Relaxed point defects in Co3Pd (P63/mmc)

Each is one defect in a periodic cell, named by the atoms that it adds and removes. Nearby atoms may have rearranged, and its site needn't be the most stable one. Unless it was free, the lattice is the bulk crystal's, which may come from another functional.

Sc in place of one Co atom (Co47Pd16Sc, net moment 92.3 μB), relaxed in r2SCAN:
64
Lattice="-2.5862 4.4794 8.2115 2.5862 -4.4794 8.2115 10.3448 0 0" pbc="T T T"
Co 1.201 -0.696 3.072
Co 3.967 -0.697 3.071
Co 6.377 -0.683 3.062
Co 9.14 -0.683 3.063
Co 0.007 1.428 3.08
Co 5.164 1.43 3.081
Pd 2.583 1.456 3.116
Pd 7.76 1.506 3.058
Pd 2.574 -1.498 5.09
Pd 7.77 -1.512 5.066
Co 1.185 0.694 5.135
Co 3.983 0.698 5.12
Co 6.403 0.703 5.099
Co 9.12 0.698 5.112
Co 5.176 -1.402 5.151
Co 10.34 -1.398 5.152
Pd 5.169 -3.024 7.148
Co 3.897 -0.682 7.1
Co 6.453 -0.681 7.089
Pd 2.578 1.509 7.142
Pd 7.767 1.513 7.147
Co 2.593 -3.051 7.184
Co 7.75 -3.049 7.184
Pd 10.346 -2.974 7.206
Co 1.228 -0.702 7.174
Co 9.11 -0.702 7.164
Co 5.175 1.338 7.235
Co -0.003 1.384 7.197
Co -1.385 3.783 7.193
Co 1.381 3.783 7.193
Co 3.791 3.797 7.203
Co 6.554 3.796 7.201
Co 3.75 -3.854 9.238
Co 6.597 -3.857 9.238
Co 8.977 -3.78 9.238
Co 11.715 -3.779 9.238
Pd 2.554 -1.489 9.238
Sc 5.177 -1.475 9.238
Pd 7.794 -1.488 9.238
Co 10.345 -1.365 9.238
Co 1.242 0.717 9.238
Co 9.105 0.714 9.238
Co 3.879 0.789 9.238
Co 6.47 0.789 9.238
Pd -0.001 2.975 9.238
Co 2.592 3.026 9.238
Pd 5.173 3.003 9.238
Co 7.754 3.034 9.238
Co 5.175 1.338 11.241
Co 1.228 -0.702 11.302
Co 9.11 -0.702 11.312
Co -0.003 1.384 11.279
Pd 2.578 1.509 11.334
Pd 7.767 1.513 11.329
Co 3.897 -0.682 11.376
Co 6.453 -0.681 11.387
Co 5.176 -1.402 13.325
Co 10.34 -1.398 13.324
Co 1.185 0.694 13.341
Pd 2.574 -1.498 13.386
Pd 7.77 -1.512 13.41
Co 3.983 0.698 13.356
Co 6.403 0.703 13.377
Co 9.12 0.698 13.364

Sc in place of one Pd atom (Co48Pd15Sc, net moment 93.4 μB), relaxed in r2SCAN:
64
Lattice="-2.5862 4.4794 8.2115 2.5862 -4.4794 8.2115 10.3448 0 0" pbc="T T T"
Pd 7.776 1.503 3.048
Co 1.202 -0.696 3.073
Co 3.965 -0.697 3.072
Co 6.394 -0.703 3.077
Co 9.126 -0.703 3.078
Co 5.174 1.41 3.077
Pd 2.566 1.509 3.051
Co -0.005 1.394 3.154
Pd 2.584 -1.494 5.099
Pd 7.757 -1.494 5.132
Co 5.178 -1.423 5.109
Co 10.336 -1.407 5.139
Co 1.238 0.715 5.132
Co 3.943 0.717 5.109
Co 6.385 0.7 5.102
Co 9.122 0.696 5.125
Co 2.581 -3.085 7.111
Co 1.205 -0.701 7.111
Co 3.973 -0.692 7.096
Co 7.76 -3.07 7.188
Pd 5.152 -2.971 7.214
Pd 10.363 -2.976 7.217
Co 6.389 -0.699 7.181
Co 9.126 -0.704 7.187
Co -0.002 1.389 7.191
Co 5.176 1.403 7.181
Pd 2.589 1.468 7.214
Pd 7.757 1.492 7.152
Co -1.385 3.783 7.191
Co 1.379 3.783 7.192
Co 3.808 3.776 7.188
Co 6.54 3.776 7.187
Co 3.81 -3.824 9.238
Co 6.542 -3.778 9.238
Co 8.966 -3.782 9.238
Co 11.718 -3.822 9.238
Sc 2.598 -1.486 9.238
Pd 7.759 -1.496 9.238
Co 5.218 -1.381 9.238
Co 10.307 -1.379 9.238
Co 1.179 0.732 9.238
Co 3.999 0.73 9.238
Co 6.424 0.723 9.238
Co 9.092 0.723 9.238
Pd 0.001 2.987 9.238
Pd 5.17 2.988 9.238
Co 7.758 3.034 9.238
Co 2.585 3.075 9.238
Co 6.389 -0.699 11.295
Co 9.126 -0.704 11.289
Co -0.002 1.389 11.285
Co 5.176 1.403 11.295
Pd 2.589 1.468 11.262
Pd 7.757 1.492 11.324
Co 1.205 -0.701 11.365
Co 3.973 -0.692 11.38
Pd 7.757 -1.494 13.344
Co 10.336 -1.407 13.337
Co 1.238 0.715 13.344
Pd 2.584 -1.494 13.377
Co 5.178 -1.423 13.367
Co 3.943 0.717 13.367
Co 6.385 0.7 13.374
Co 9.122 0.696 13.351
